Crystal record: Ag2CuNbTe4 (P-42m)

This crystal was derived from Ag2CuVTe4 (Cmm2; itself a constructed crystal) by replacing V by Nb.

We optimised the atoms and lattice with plane-wave r2SCAN in our DFT code, keeping the symmetry. We then ran the hybrid HSE06 (VASP) on the result.

Computing times, on virtual CPUs of a shared AMD EPYC server
Method | k-points | One run
r2SCAN (our DFT code) | 4×4×4 | 40 s on 1 CPU
mBJ (VASP) | 4×4×4 | not given
TASK (VASP) | 4×4×4 | not given
B1WC (VASP) | 2×2×2 | not given
HSE06 (VASP) | 2×2×2 | not given
One run is the wall time to compute the 8-atom cell from scratch, at fixed geometry with those k-points, plus any analysis of its bands, orbitals and charges, which differs between methods.

Spin-orbit coupling is left out of the properties listed below, though the crystal holds Te. For the thermal conductivity, force constants were fitted to randomly displaced supercells, with k-meshes of their own, for the phonons' Boltzmann equation with three-phonon, four-phonon and isotope scattering. The crystal is perfect, ordered and at its 0 K volume, and conduction and scattering by electrons are left out. With r2SCAN or PBEsol, half of about 90 measured crystals came within a fifth and nine in ten within a factor of 2, not counting the softest and most anharmonic, for which no value is given. A random alloy can conduct several times less than an ordered one, and tens of times less if its masses differ widely. A learned potential lacks long-range dipole forces, and is typically 10 to 25% from DFT.

The crystal is tetragonal (P-42m). Its primitive cell in JSON:
{"lattice_angstrom": [[4.5101, -4.5101, 0.0], [4.5101, 4.5101, 0.0], [0.0, 0.0, 6.0414]], "species": ["Nb", "Cu", "Ag", "Ag", "Te", "Te", "Te", "Te"], "fractional": [[0.0, 0.0, 0.9974], [0.0, 0.0, 0.4974], [0.0, 0.5, 0.9974], [0.5, 0.0, 0.9974], [0.2383, 0.2383, 0.2632], [0.7617, 0.7617, 0.2632], [0.7617, 0.2383, 0.7316], [0.2383, 0.7617, 0.7316]]}

Property | r2SCAN | HSE06
Band gap (eV) | 1.10 | 1.57
Formation energy (eV/atom) | −0.333 | n/a
Volume per atom (Å³) | 30.72 | n/a
Mean lattice thermal conductivity at 300 K (W/(m K)) | 2.98 | n/a

In r2SCAN the gap is indirect; the valence edge is mainly Te p; the conduction edge is mainly Nb d and Te p. The machine-learned potential PET-OMAD-S disagrees on the formation energy, giving −0.195 eV/atom.

At 0 K, r2SCAN finds no imaginary vibration at the zone centre.